Relaxed crystal structures

CsCeCdSe3 (Cmcm), relaxed in r2SCAN:
{"group": "Cmcm", "cell": {"a": 4.427, "b": 16.037, "c": 11.515}, "sites": [["Cs", "4c", 0, 0.2569, 0.25], ["Ce", "4a", 0, 0, 0], ["Cd", "4c", 0, 0.5387, 0.25], ["Se", "4c", 0, 0.9403, 0.25], ["Se", "8f", 0, 0.3793, 0.5541]]}

CsAgZrSe3 (Cmcm), relaxed in r2SCAN:
{"group": "Cmcm", "cell": {"a": 4.017, "b": 16.116, "c": 10.561}, "sites": [["Cs", "4c", 0, 0.2529, 0.25], ["Zr", "4a", 0, 0, 0], ["Ag", "4c", 0, 0.5445, 0.25], ["Se", "4c", 0, 0.9405, 0.25], ["Se", "8f", 0, 0.3852, 0.5326]]}

CsNaZrSe3 (Cmcm), relaxed in r2SCAN:
{"group": "Cmcm", "cell": {"a": 4.06, "b": 15.947, "c": 11.036}, "sites": [["Cs", "4c", 0, 0.2719, 0.25], ["Zr", "4a", 0, 0, 0], ["Na", "4c", 0, 0.5667, 0.25], ["Se", "4c", 0, 0.9578, 0.25], ["Se", "8f", 0, 0.3852, 0.5207]]}

CsYZnTe2S (Cmcm), relaxed in r2SCAN:
{"group": "Cmcm", "cell": {"a": 4.277, "b": 16.67, "c": 11.028}, "sites": [["Cs", "4c", 0, 0.2737, 0.25], ["Y", "4a", 0, 0, 0], ["Zn", "4c", 0, 0.5398, 0.25], ["S", "4c", 0, 0.9629, 0.25], ["Te", "8f", 0, 0.3732, 0.5525]]}

CsAuHfSe2S (Cmcm), no spin, relaxed in r2SCAN:
{"group": "Cmcm", "cell": {"a": 3.943, "b": 16.099, "c": 10.175}, "sites": [["Cs", "4c", 0, 0.2544, 0.25], ["Hf", "4a", 0, 0, 0], ["Au", "4c", 0, 0.5485, 0.25], ["S", "4c", 0, 0.9478, 0.25], ["Se", "8f", 0, 0.3842, 0.5266]]}

CsNiTaSe3 (Cmcm), no spin, relaxed in r2SCAN:
{"group": "Cmcm", "cell": {"a": 3.664, "b": 16.504, "c": 9.768}, "sites": [["Cs", "4c", 0, 0.2528, 0.25], ["Ta", "4a", 0, 0, 0], ["Ni", "4c", 0, 0.5273, 0.25], ["Se", "4c", 0, 0.9389, 0.25], ["Se", "8f", 0, 0.3913, 0.5548]]}

CsCuHfTe2Se (Cmcm), relaxed in r2SCAN:
{"group": "Cmcm", "cell": {"a": 4.09, "b": 16.933, "c": 10.485}, "sites": [["Cs", "4c", 0, 0.2647, 0.25], ["Hf", "4a", 0, 0, 0], ["Cu", "4c", 0, 0.5301, 0.25], ["Se", "4c", 0, 0.9496, 0.25], ["Te", "8f", 0, 0.3825, 0.5493]]}

CsLiZrSe3 (Cmcm), no spin, relaxed in r2SCAN:
{"group": "Cmcm", "cell": {"a": 3.998, "b": 15.82, "c": 10.51}, "sites": [["Cs", "4c", 0, 0.2604, 0.25], ["Zr", "4a", 0, 0, 0], ["Li", "4c", 0, 0.5403, 0.25], ["Se", "4c", 0, 0.9508, 0.25], ["Se", "8f", 0, 0.3865, 0.5433]]}

CsLiHfSe2S (Cmcm), relaxed in r2SCAN:
{"group": "Cmcm", "cell": {"a": 3.948, "b": 15.727, "c": 10.117}, "sites": [["Cs", "4c", 0, 0.2642, 0.25], ["Hf", "4a", 0, 0, 0], ["Li", "4c", 0, 0.5356, 0.25], ["S", "4c", 0, 0.9573, 0.25], ["Se", "8f", 0, 0.3863, 0.5419]]}
